Relaxed structures from a DFT study of these cases:
- (cyclopentadienyl)tris(dimethylamido)hafnium adsorbed on a full inhibitor layer of trimethylamine (bound by NMe3 → C3H8N* + ½ H2; 3.4 per nm²) on bare W(110)
- the reaction HfCp(NMe2)3 → C11H22HfN3* + H* (by C-H scission; HfCp(NMe2)3 = (cyclopentadienyl)tris(dimethylamido)hafnium) at a full inhibitor layer of trimethylamine (bound by NMe3 → C3H8N* + ½ H2; 3.4 per nm²) on bare W(110)
- the reaction [C3H8N]* + HfCp(NMe2)3 → NMe2* + [C3H8N]Hf(C5H5)(NMe2)2* (HfCp(NMe2)3 = (cyclopentadienyl)tris(dimethylamido)hafnium) at a full inhibitor layer of trimethylamine (bound by NMe3 → C3H8N* + ½ H2; 3.4 per nm²) on bare W(110)
- the reaction HfCp(NMe2)3 → Hf(C5H5)(NMe2)2* + NMe2* (HfCp(NMe2)3 = (cyclopentadienyl)tris(dimethylamido)hafnium) at a full inhibitor layer of trimethylamine (bound by NMe3 → C3H8N* + ½ H2; 3.4 per nm²) on bare W(110)
- (cyclopentadienyl)tris(dimethylamido)hafnium adsorbed on a full inhibitor layer of trimethylamine (bound by NMe3 → C3H8N* + ½ H2; 3.4 per nm²), less one molecule per cell, on bare W(110)
- the reaction HfCp(NMe2)3 → C11H22HfN3* + H* (by C-H scission; HfCp(NMe2)3 = (cyclopentadienyl)tris(dimethylamido)hafnium) at a full inhibitor layer of trimethylamine (bound by NMe3 → C3H8N* + ½ H2; 3.4 per nm²), less one molecule per cell, on bare W(110)
- the reaction [C3H8N]* + HfCp(NMe2)3 → NMe2* + [C3H8N]Hf(C5H5)(NMe2)2* (HfCp(NMe2)3 = (cyclopentadienyl)tris(dimethylamido)hafnium) at a full inhibitor layer of trimethylamine (bound by NMe3 → C3H8N* + ½ H2; 3.4 per nm²), less one molecule per cell, on bare W(110)
- the reaction HfCp(NMe2)3 → Hf(C5H5)(NMe2)2* + NMe2* (HfCp(NMe2)3 = (cyclopentadienyl)tris(dimethylamido)hafnium) at a full inhibitor layer of trimethylamine (bound by NMe3 → C3H8N* + ½ H2; 3.4 per nm²), less one molecule per cell, on bare W(110)

They can include metastable forms and reference structures, such as a clean host or a free molecule. Learned potentials proposed many of the starting structures, and made any amorphous part.

A slab (C23H55HfN7W84), relaxed in r2SCAN+rVV10 with the first 42 atoms held:
170
Lattice="12.9382 0 0 -5.9863 11.47 0 0 0 30" pbc="T T F"
W 3.862 0.273 6
W 11.586 0.819 6
W 6.373 1.365 6
W 1.159 1.912 6
W 8.883 2.458 6
W 3.669 3.004 6
W -1.545 3.55 6
W 6.179 4.096 6
W 0.965 4.643 6
W 8.69 5.189 6
W 3.476 5.735 6
W -1.738 6.281 6
W 5.986 6.827 6
W 0.772 7.374 6
W 8.497 7.92 6
W 3.283 8.466 6
W -1.931 9.012 6
W 5.793 9.558 6
W 0.579 10.104 6
W -4.635 10.651 6
W 3.09 11.197 6
W 0 0 8.235
W 7.724 0.546 8.235
W 2.51 1.092 8.235
W 10.235 1.639 8.235
W 5.021 2.185 8.235
W -0.193 2.731 8.235
W 7.531 3.277 8.235
W 2.317 3.823 8.235
W 10.042 4.37 8.235
W 4.828 4.916 8.235
W -0.386 5.462 8.235
W 7.338 6.008 8.235
W 2.124 6.554 8.235
W -3.09 7.101 8.235
W 4.635 7.647 8.235
W -0.579 8.193 8.235
W 7.145 8.739 8.235
W 1.931 9.285 8.235
W -3.283 9.832 8.235
W 4.441 10.378 8.235
W -0.772 10.924 8.235
W 3.86 0.268 10.483
W 11.6 0.834 10.473
W 6.369 1.356 10.471
W 1.157 1.909 10.464
W 8.89 2.464 10.47
W 3.665 2.994 10.468
W -1.542 3.556 10.488
W 6.17 4.085 10.469
W 0.964 4.633 10.483
W 8.683 5.194 10.465
W 3.476 5.742 10.472
W -1.741 6.269 10.471
W 5.992 6.831 10.465
W 0.774 7.381 10.48
W 8.5 7.928 10.477
W 3.279 8.462 10.485
W -1.936 9.009 10.48
W 5.784 9.556 10.468
W 0.582 10.101 10.462
W -4.633 10.646 10.483
W 3.081 11.185 10.478
W 0.016 0.027 12.618
W 7.749 0.548 12.607
W 2.516 1.082 12.643
W 10.221 1.624 12.624
W 7.566 3.268 12.614
W 2.33 3.847 12.609
W 4.824 4.907 12.599
W 7.303 5.95 12.621
W -3.137 7.099 12.641
W -0.594 8.196 12.612
W 4.482 10.408 12.617
W -0.783 10.901 12.634
W 5.043 2.178 12.731
W -0.2 2.715 12.734
W 10.043 4.361 12.686
W -0.413 5.49 12.668
W 2.113 6.526 12.653
W 4.639 7.666 12.675
W 7.115 8.708 12.655
W 1.944 9.304 12.737
W -3.309 9.808 12.762
C 4.264 0.864 14.393
C 2.985 7.658 14.44
C -4.155 8.447 14.371
C -1.268 4.468 14.509
H -3.715 7.472 14.731
H 7.71 8.373 14.713
H -1.28 11.352 14.717
H 3.213 0.857 14.777
H 10.574 4.36 14.761
H 4.068 7.663 14.761
N -0.589 3.187 14.93
N 2.354 8.936 14.922
N 5.029 1.987 14.973
H 2.547 6.805 14.999
H 10.523 2.147 15.145
N -3.488 9.581 15.062
H 4.222 9.915 15.078
H 6.752 0.808 15.163
H -0.949 5.29 15.176
H 3.332 3.172 15.255
H 1.216 4.205 15.267
H 0.543 7.95 15.302
H -1.722 8.493 15.317
H -5.296 10.624 15.271
H 6.267 5.936 15.501
C 6.214 1.574 15.727
C 11.463 2.296 15.693
C 3.295 9.792 15.656
H 11.947 1.328 15.824
C 4.242 2.91 15.793
C 0.582 3.471 15.773
C 1.197 8.675 15.792
H 2.848 10.774 15.81
H 6.864 2.439 15.865
H 1.143 2.547 15.917
C -2.38 9.129 15.911
H 0.651 9.608 15.934
C -4.424 10.367 15.877
H 4.83 3.814 15.954
H 8.451 4.51 15.95
H -3.937 11.285 16.208
C 6.978 6.122 16.298
H -1.819 9.994 16.268
C 8.147 5.369 16.533
H 4.369 6.17 16.584
H 3.549 9.33 16.622
H 5.916 1.181 16.709
H 11.235 2.742 16.671
H 0.262 3.87 16.747
H 4.005 2.457 16.767
H 1.531 8.281 16.762
H -2.769 8.567 16.77
H -4.737 9.785 16.753
H 3.034 5.133 17.088
C 6.935 7.175 17.246
H 6.157 7.921 17.328
C 3.792 5.848 17.449
H 8.288 1.596 17.635
C 8.829 5.945 17.631
H 9.156 3.137 17.674
H 3.238 6.722 17.834
H 9.752 5.59 18.069
C 8.083 7.07 18.071
C 8.521 2.475 18.259
N 4.635 5.27 18.473
Hf 6.686 5.101 18.624
N 7.325 3.155 18.699
H 6.215 1.358 18.899
H 8.336 7.716 18.899
H 9.11 2.106 19.114
H 3.147 3.974 19.263
C 6.494 2.253 19.476
C 3.798 4.809 19.569
H 5.567 2.737 19.792
H 3.138 5.615 19.926
H 7.013 1.905 20.382
H 4.402 4.482 20.418
H 5.578 7.173 20.435
N 6.877 5.532 20.612
H 8.241 4.032 21.136
C 6.281 6.736 21.151
H 7.036 7.502 21.394
C 7.8 4.939 21.553
H 8.621 5.626 21.816
H 5.723 6.528 22.077
H 7.295 4.673 22.495

A slab (C23H55HfN7W84), relaxed in r2SCAN+rVV10 with the first 42 atoms held:
170
Lattice="12.9382 0 0 -5.9863 11.47 0 0 0 30" pbc="T T F"
W 3.862 0.273 6
W 11.586 0.819 6
W 6.373 1.365 6
W 1.159 1.912 6
W 8.883 2.458 6
W 3.669 3.004 6
W -1.545 3.55 6
W 6.179 4.096 6
W 0.965 4.643 6
W 8.69 5.189 6
W 3.476 5.735 6
W -1.738 6.281 6
W 5.986 6.827 6
W 0.772 7.374 6
W 8.497 7.92 6
W 3.283 8.466 6
W -1.931 9.012 6
W 5.793 9.558 6
W 0.579 10.104 6
W -4.635 10.651 6
W 3.09 11.197 6
W 0 0 8.235
W 7.724 0.546 8.235
W 2.51 1.092 8.235
W 10.235 1.639 8.235
W 5.021 2.185 8.235
W -0.193 2.731 8.235
W 7.531 3.277 8.235
W 2.317 3.823 8.235
W 10.042 4.37 8.235
W 4.828 4.916 8.235
W -0.386 5.462 8.235
W 7.338 6.008 8.235
W 2.124 6.554 8.235
W -3.09 7.101 8.235
W 4.635 7.647 8.235
W -0.579 8.193 8.235
W 7.145 8.739 8.235
W 1.931 9.285 8.235
W -3.283 9.832 8.235
W 4.441 10.378 8.235
W -0.772 10.924 8.235
W 3.863 0.27 10.471
W 11.6 0.834 10.471
W 6.371 1.359 10.463
W 1.159 1.906 10.461
W 8.889 2.472 10.468
W 3.665 2.995 10.458
W -1.541 3.556 10.483
W 6.181 4.111 10.494
W 0.964 4.631 10.474
W 8.684 5.199 10.484
W 3.479 5.743 10.474
W -1.743 6.269 10.469
W 5.992 6.834 10.484
W 0.776 7.38 10.474
W 8.485 7.903 10.502
W 3.279 8.466 10.478
W -1.937 9.004 10.474
W 5.784 9.555 10.465
W 0.584 10.1 10.451
W -4.631 10.643 10.476
W 3.082 11.189 10.474
W 0.02 0.029 12.614
W 7.756 0.548 12.598
W 2.52 1.084 12.629
W 10.227 1.628 12.62
W 7.576 3.264 12.609
W 2.321 3.846 12.605
W 4.787 4.897 12.602
W 2.084 6.514 12.636
W -0.596 8.191 12.605
W 7.128 8.718 12.65
W 4.483 10.422 12.608
W -0.773 10.894 12.612
W 5.048 2.179 12.711
W -0.197 2.707 12.729
W 10.049 4.361 12.67
W -0.414 5.478 12.665
W -3.139 7.099 12.652
W 4.629 7.714 12.675
W 1.937 9.302 12.728
W -3.291 9.826 12.73
W 7.297 5.893 12.958
H 5.463 6.26 13.733
C 4.299 0.82 14.349
C -4.11 8.531 14.337
C 2.921 7.757 14.368
C -1.201 4.459 14.506
H 10.65 4.336 14.745
H -3.684 7.563 14.723
H 3.983 7.735 14.739
H 7.751 8.479 14.659
H -1.25 11.295 14.656
H 3.259 0.818 14.756
H 2.441 6.859 14.833
N 5.088 1.919 14.93
N -0.529 3.173 14.92
N 2.287 8.996 14.918
H 6.79 0.703 15.04
N -3.464 9.666 15.039
H 4.148 9.985 15.084
H 10.58 2.151 15.184
H 1.293 4.174 15.208
H -0.892 5.274 15.188
C 7.411 5.893 15.218
H -5.28 10.706 15.211
H 3.403 3.092 15.278
H 0.486 7.984 15.27
H -1.702 8.587 15.332
C 6.294 1.479 15.633
C 11.532 2.295 15.709
C 0.666 3.447 15.732
H 9.06 4.48 15.654
C 3.228 9.839 15.666
H 12.01 1.323 15.831
H 6.964 2.328 15.757
C 4.328 2.825 15.786
H 6.083 7.591 15.836
C 1.132 8.704 15.778
C -4.418 10.453 15.832
H 2.774 10.814 15.842
H 1.221 2.518 15.863
H 4.918 3.727 15.932
H 4.335 5.908 15.891
C -2.37 9.224 15.911
H 0.579 9.629 15.94
C 8.504 5.35 15.967
C 6.92 6.944 16.07
H -3.939 11.374 16.168
H -1.821 10.094 16.275
H 6.026 1.075 16.62
H 3.489 9.361 16.621
H 11.336 2.747 16.691
H 0.375 3.853 16.711
H 2.936 5.163 16.664
H 1.466 8.292 16.74
H -4.746 9.878 16.706
H 4.124 2.362 16.763
C 3.796 5.832 16.837
H -2.771 8.665 16.764
C 8.79 6.135 17.108
H 3.377 6.823 17.079
C 7.793 7.147 17.172
H 9.21 3.108 17.321
H 8.393 1.543 17.457
H 9.583 5.969 17.828
Hf 6.699 5.133 17.882
N 4.648 5.348 17.895
H 7.702 7.908 17.936
C 8.559 2.513 17.958
N 7.323 3.207 18.219
H 6.28 1.422 18.696
H 9.103 2.292 18.891
H 3.12 4.284 18.908
C 6.482 2.424 19.105
C 3.848 5.095 19.078
H 5.516 2.909 19.269
H 3.267 5.987 19.363
H 5.654 7.337 19.598
N 6.957 5.705 19.824
H 4.475 4.823 19.928
H 6.954 2.279 20.09
C 6.4 6.954 20.299
H 8.344 4.247 20.407
H 7.173 7.73 20.428
C 7.937 5.196 20.757
H 8.778 5.896 20.893
H 5.908 6.828 21.275
H 7.496 5.036 21.753

A slab (C23H55HfN7W84), relaxed in r2SCAN+rVV10 with the first 42 atoms held:
170
Lattice="12.9382 0 0 -5.9863 11.47 0 0 0 30" pbc="T T F"
W 3.862 0.273 6
W 11.586 0.819 6
W 6.373 1.365 6
W 1.159 1.912 6
W 8.883 2.458 6
W 3.669 3.004 6
W -1.545 3.55 6
W 6.179 4.096 6
W 0.965 4.643 6
W 8.69 5.189 6
W 3.476 5.735 6
W -1.738 6.281 6
W 5.986 6.827 6
W 0.772 7.374 6
W 8.497 7.92 6
W 3.283 8.466 6
W -1.931 9.012 6
W 5.793 9.558 6
W 0.579 10.104 6
W -4.635 10.651 6
W 3.09 11.197 6
W 0 0 8.235
W 7.724 0.546 8.235
W 2.51 1.092 8.235
W 10.235 1.639 8.235
W 5.021 2.185 8.235
W -0.193 2.731 8.235
W 7.531 3.277 8.235
W 2.317 3.823 8.235
W 10.042 4.37 8.235
W 4.828 4.916 8.235
W -0.386 5.462 8.235
W 7.338 6.008 8.235
W 2.124 6.554 8.235
W -3.09 7.101 8.235
W 4.635 7.647 8.235
W -0.579 8.193 8.235
W 7.145 8.739 8.235
W 1.931 9.285 8.235
W -3.283 9.832 8.235
W 4.441 10.378 8.235
W -0.772 10.924 8.235
W 3.863 0.27 10.471
W 11.6 0.833 10.471
W 6.371 1.359 10.464
W 1.16 1.905 10.461
W 8.889 2.473 10.469
W 3.666 2.995 10.459
W -1.54 3.556 10.482
W 6.181 4.11 10.494
W 0.964 4.63 10.475
W 8.683 5.199 10.483
W 3.479 5.743 10.474
W -1.744 6.27 10.468
W 5.991 6.834 10.484
W 0.776 7.38 10.475
W 8.485 7.903 10.501
W 3.279 8.466 10.477
W -1.936 9.005 10.473
W 5.784 9.555 10.465
W 0.583 10.1 10.451
W -4.631 10.643 10.476
W 3.082 11.19 10.475
W 0.02 0.028 12.614
W 7.757 0.55 12.598
W 2.521 1.082 12.629
W 10.229 1.629 12.622
W 7.577 3.266 12.611
W 2.32 3.846 12.605
W 4.788 4.897 12.603
W 2.082 6.514 12.637
W -3.14 7.098 12.649
W -0.595 8.191 12.605
W 7.127 8.718 12.649
W 4.483 10.422 12.609
W -0.773 10.893 12.612
W 5.048 2.179 12.712
W -0.196 2.706 12.726
W 10.053 4.359 12.667
W -0.415 5.477 12.669
W 4.628 7.713 12.675
W 1.937 9.302 12.728
W -3.291 9.826 12.729
W 7.297 5.895 12.956
H 5.461 6.261 13.733
C 4.299 0.816 14.345
C -4.108 8.529 14.335
C 2.92 7.759 14.368
C -1.205 4.472 14.516
H 10.64 4.317 14.719
H -3.681 7.561 14.72
H 3.982 7.737 14.739
H 7.752 8.477 14.657
H -1.248 11.29 14.651
H 3.259 0.811 14.753
H 2.441 6.859 14.831
N 5.087 1.913 14.932
N -0.527 3.185 14.918
N 2.286 8.996 14.918
H 6.794 0.705 15.037
N -3.465 9.665 15.039
H 4.15 9.979 15.09
H 10.588 2.154 15.19
H 1.295 4.188 15.2
H -0.942 5.27 15.235
C 7.414 5.894 15.216
H -5.283 10.7 15.212
H 3.4 3.084 15.28
H 0.488 7.98 15.272
H -1.702 8.585 15.332
C 6.29 1.47 15.637
C 11.542 2.302 15.71
C 0.669 3.462 15.726
H 9.069 4.488 15.653
C 3.226 9.839 15.668
H 12.025 1.332 15.829
H 6.953 2.322 15.779
C 4.321 2.811 15.791
H 6.082 7.589 15.834
C 1.131 8.704 15.778
C -4.419 10.45 15.832
H 2.776 10.817 15.838
H 1.225 2.534 15.862
H 4.34 5.923 15.89
C -2.37 9.224 15.91
H 0.575 9.628 15.936
H 4.91 3.711 15.955
C 8.51 5.356 15.966
C 6.921 6.945 16.068
H -3.943 11.373 16.167
H -1.82 10.094 16.271
H 6.017 1.05 16.616
H 2.937 5.17 16.646
H 3.481 9.364 16.626
H 11.35 2.752 16.695
H 0.379 3.872 16.705
H 1.465 8.296 16.741
H -4.745 9.875 16.707
H 4.108 2.337 16.761
C 3.798 5.834 16.832
H -2.77 8.667 16.765
C 8.792 6.14 17.108
H 3.38 6.822 17.089
C 7.792 7.149 17.172
H 9.243 3.143 17.325
H 8.439 1.57 17.431
H 9.584 5.976 17.83
C 8.592 2.533 17.948
Hf 6.699 5.131 17.873
N 4.647 5.33 17.883
H 7.696 7.907 17.938
N 7.348 3.213 18.207
H 6.34 1.409 18.688
H 9.13 2.304 18.882
H 3.132 4.212 18.858
C 6.517 2.418 19.092
C 3.843 5.032 19.053
H 5.539 2.883 19.244
H 3.243 5.906 19.357
H 5.586 7.294 19.612
N 6.942 5.702 19.818
H 4.469 4.751 19.901
H 6.984 2.29 20.081
C 6.352 6.932 20.303
H 8.381 4.286 20.372
H 7.102 7.731 20.428
C 7.953 5.222 20.732
H 8.776 5.946 20.855
H 5.875 6.786 21.284
H 7.534 5.046 21.735

A slab (C12H32N4W84), relaxed in r2SCAN+rVV10 with the first 42 atoms held:
132
Lattice="12.9382 0 0 -5.9863 11.47 0 0 0 25" pbc="T T F"
W 3.862 0.273 6
W 11.586 0.819 6
W 6.373 1.365 6
W 1.159 1.912 6
W 8.883 2.458 6
W 3.669 3.004 6
W -1.545 3.55 6
W 6.179 4.096 6
W 0.965 4.643 6
W 8.69 5.189 6
W 3.476 5.735 6
W -1.738 6.281 6
W 5.986 6.827 6
W 0.772 7.374 6
W 8.497 7.92 6
W 3.283 8.466 6
W -1.931 9.012 6
W 5.793 9.558 6
W 0.579 10.104 6
W -4.635 10.651 6
W 3.09 11.197 6
W 0 0 8.235
W 7.724 0.546 8.235
W 2.51 1.092 8.235
W 10.235 1.639 8.235
W 5.021 2.185 8.235
W -0.193 2.731 8.235
W 7.531 3.277 8.235
W 2.317 3.823 8.235
W 10.042 4.37 8.235
W 4.828 4.916 8.235
W -0.386 5.462 8.235
W 7.338 6.008 8.235
W 2.124 6.554 8.235
W -3.09 7.101 8.235
W 4.635 7.647 8.235
W -0.579 8.193 8.235
W 7.145 8.739 8.235
W 1.931 9.285 8.235
W -3.283 9.832 8.235
W 4.441 10.378 8.235
W -0.772 10.924 8.235
W 3.858 0.27 10.49
W 11.598 0.835 10.474
W 6.369 1.361 10.479
W 1.162 1.91 10.466
W 8.885 2.458 10.476
W 3.665 3.006 10.461
W -1.542 3.554 10.487
W 6.17 4.085 10.474
W 0.959 4.633 10.481
W 8.688 5.197 10.464
W 3.48 5.74 10.474
W -1.739 6.272 10.471
W 5.994 6.832 10.464
W 0.777 7.384 10.478
W 8.504 7.931 10.48
W 3.279 8.463 10.484
W -1.934 9.011 10.476
W 5.785 9.555 10.466
W 0.584 10.112 10.475
W -4.638 10.64 10.477
W 3.087 11.181 10.472
W -0.009 0.024 12.609
W 2.485 1.112 12.608
W 10.196 1.623 12.619
W 7.572 3.299 12.615
W 2.332 3.83 12.617
W 4.841 4.895 12.603
W 7.315 5.965 12.614
W 2.125 6.507 12.649
W -3.126 7.123 12.644
W -0.574 8.201 12.607
W 4.473 10.407 12.611
W -0.754 10.906 12.648
W 7.723 0.556 12.665
W 5.029 2.192 12.732
W 10.039 4.374 12.682
W -0.395 5.496 12.654
W 4.658 7.665 12.67
W 7.133 8.714 12.654
W 1.964 9.275 12.739
W -0.205 2.728 12.75
W -3.276 9.874 12.776
C 3.024 7.624 14.429
C -4.151 8.472 14.377
C 6.079 0.531 14.466
C -1.254 4.415 14.476
H 7.172 0.581 14.748
H -3.687 7.508 14.734
H 7.716 8.383 14.721
H 10.609 4.394 14.805
H 4.095 7.601 14.778
N 5.449 1.828 14.909
N -0.6 3.135 14.929
N 2.384 8.889 14.935
H -0.825 5.267 15.042
H 2.566 6.755 14.952
H 10.491 2.132 15.116
H 7.313 2.803 15.095
N -3.502 9.625 15.051
H 4.244 9.88 15.076
H -0.301 11.178 15.09
H 3.61 0.892 15.233
H -5.333 10.625 15.235
H 1.228 4.117 15.276
H 0.575 7.898 15.316
H -1.712 8.582 15.321
C 4.266 1.595 15.748
C 11.424 2.264 15.679
C 6.375 2.691 15.654
C 3.331 9.738 15.67
H 11.889 1.288 15.817
C 0.577 3.394 15.775
H 5.927 3.675 15.783
C 1.25 8.59 15.824
C -4.454 10.409 15.846
H 1.123 2.459 15.903
H 3.738 2.54 15.877
C -2.381 9.217 15.903
H 2.881 10.712 15.858
H 0.719 9.516 16.046
H -3.992 11.348 16.149
H -1.841 10.104 16.234
H 6.605 2.24 16.631
H 3.61 9.258 16.619
H 4.564 1.191 16.728
H 11.185 2.717 16.652
H -4.753 9.842 16.739
H 0.263 3.786 16.752
H 1.61 8.141 16.759
H -2.751 8.669 16.781

A slab (C23H55HfN7W84), relaxed in r2SCAN+rVV10 with the first 42 atoms held:
170
Lattice="12.9382 0 0 -5.9863 11.47 0 0 0 30" pbc="T T F"
W 3.862 0.273 6
W 11.586 0.819 6
W 6.373 1.365 6
W 1.159 1.912 6
W 8.883 2.458 6
W 3.669 3.004 6
W -1.545 3.55 6
W 6.179 4.096 6
W 0.965 4.643 6
W 8.69 5.189 6
W 3.476 5.735 6
W -1.738 6.281 6
W 5.986 6.827 6
W 0.772 7.374 6
W 8.497 7.92 6
W 3.283 8.466 6
W -1.931 9.012 6
W 5.793 9.558 6
W 0.579 10.104 6
W -4.635 10.651 6
W 3.09 11.197 6
W 0 0 8.235
W 7.724 0.546 8.235
W 2.51 1.092 8.235
W 10.235 1.639 8.235
W 5.021 2.185 8.235
W -0.193 2.731 8.235
W 7.531 3.277 8.235
W 2.317 3.823 8.235
W 10.042 4.37 8.235
W 4.828 4.916 8.235
W -0.386 5.462 8.235
W 7.338 6.008 8.235
W 2.124 6.554 8.235
W -3.09 7.101 8.235
W 4.635 7.647 8.235
W -0.579 8.193 8.235
W 7.145 8.739 8.235
W 1.931 9.285 8.235
W -3.283 9.832 8.235
W 4.441 10.378 8.235
W -0.772 10.924 8.235
W 3.867 0.279 10.497
W 11.6 0.836 10.467
W 6.373 1.373 10.484
W 1.164 1.902 10.469
W 8.894 2.48 10.478
W 3.662 3.009 10.455
W -1.533 3.557 10.49
W 6.163 4.077 10.47
W 0.956 4.64 10.471
W 8.681 5.178 10.471
W 3.475 5.741 10.465
W -1.75 6.256 10.479
W 5.989 6.833 10.465
W 0.772 7.386 10.484
W 8.499 7.923 10.46
W 3.277 8.458 10.485
W -1.929 9.022 10.492
W 5.784 9.552 10.457
W 0.574 10.106 10.475
W -4.631 10.644 10.481
W 3.08 11.182 10.458
W 0.007 0.008 12.62
W 7.794 0.535 12.568
W 2.492 1.085 12.637
W 10.276 1.592 12.581
W 2.344 3.837 12.58
W 4.829 4.873 12.598
W -0.414 5.529 12.642
W 7.296 5.975 12.559
W -3.13 7.115 12.625
W -0.591 8.22 12.629
W 4.481 10.378 12.609
W 5.056 2.16 12.749
W -0.173 2.725 12.716
W 7.556 3.261 12.726
W 2.146 6.528 12.671
W 4.636 7.664 12.67
W 7.135 8.731 12.67
W 1.955 9.307 12.725
W -3.298 9.819 12.716
W -0.792 10.923 12.694
W 10.031 4.346 12.821
C -4.135 8.479 14.363
C -1.369 4.471 14.549
H -3.697 7.418 14.517
C 3.029 7.495 14.506
H 7.678 8.214 14.536
H 5.667 -0.001 14.622
N 8.545 3.829 14.558
H -0.679 5.385 14.636
C 5.371 1.108 14.729
H 4.138 7.65 14.709
H 7.679 5.791 14.807
N -0.467 3.317 14.923
N 2.337 8.77 14.924
H 2.739 0.282 15
H 2.855 2.069 15.011
H 6.327 1.474 15.125
H 9.016 1.828 15.071
H 11.023 1.795 15.156
H 1.143 4.621 15.232
H 2.793 6.7 15.236
H 0.551 7.708 15.217
H 4.135 9.851 15.165
H 5.619 4.738 15.291
H 3.123 4.043 15.38
H -2.023 4.707 15.405
C 8.211 5.002 15.364
H -5.382 10.458 15.545
C 3.02 1.166 15.606
C 8.728 2.766 15.55
N -3.72 9.201 15.583
C -1.087 2.238 15.701
C 1.156 8.454 15.74
C 3.205 9.655 15.714
H -0.34 1.455 15.846
C 0.609 3.837 15.771
H 9.11 5.467 15.791
H -2.096 7.942 15.946
H 0.563 9.357 15.869
H -1.72 10.457 15.896
H 2.694 10.605 15.88
N 4.444 1.077 15.983
H 1.289 3.028 16.024
H 7.784 2.6 16.091
H 7.561 4.713 16.196
C 5.014 4.774 16.192
H 9.476 3.052 16.301
C 3.664 4.381 16.252
C -4.841 9.826 16.256
H 2.387 1.158 16.497
C -2.962 8.346 16.48
C -1.374 11.21 16.61
H 11.513 2.616 16.679
H 0.177 4.252 16.696
H 1.466 8.058 16.72
H 7.386 9.079 16.655
H 3.456 9.181 16.676
H -0.32 11.033 16.817
H -3.57 7.503 16.854
H -4.475 10.436 17.086
H -2.617 8.921 17.341
C 5.4 5.191 17.482
H -1.954 11.147 17.533
Hf 4.813 2.694 17.616
C 3.208 4.551 17.584
H 7.922 1.017 17.83
H 6.37 5.572 17.754
H 2.216 4.352 17.957
H 1.797 2.164 18.199
H 6.284 0.524 18.291
C 4.294 5.043 18.35
H 8.585 3.444 18.401
C 7.095 1.218 18.527
N 6.648 2.603 18.463
C 7.674 3.462 19.013
C 2.243 1.753 19.105
N 3.693 1.806 19.073
H 7.331 4.489 19.091
H 1.889 0.716 19.203
H 4.277 5.258 19.409
H 7.434 0.96 19.54
H 1.84 2.316 19.961
H 7.952 3.123 20.021
C 4.214 1.264 20.316
H 3.957 0.199 20.423
H 5.296 1.364 20.369
H 3.786 1.786 21.184
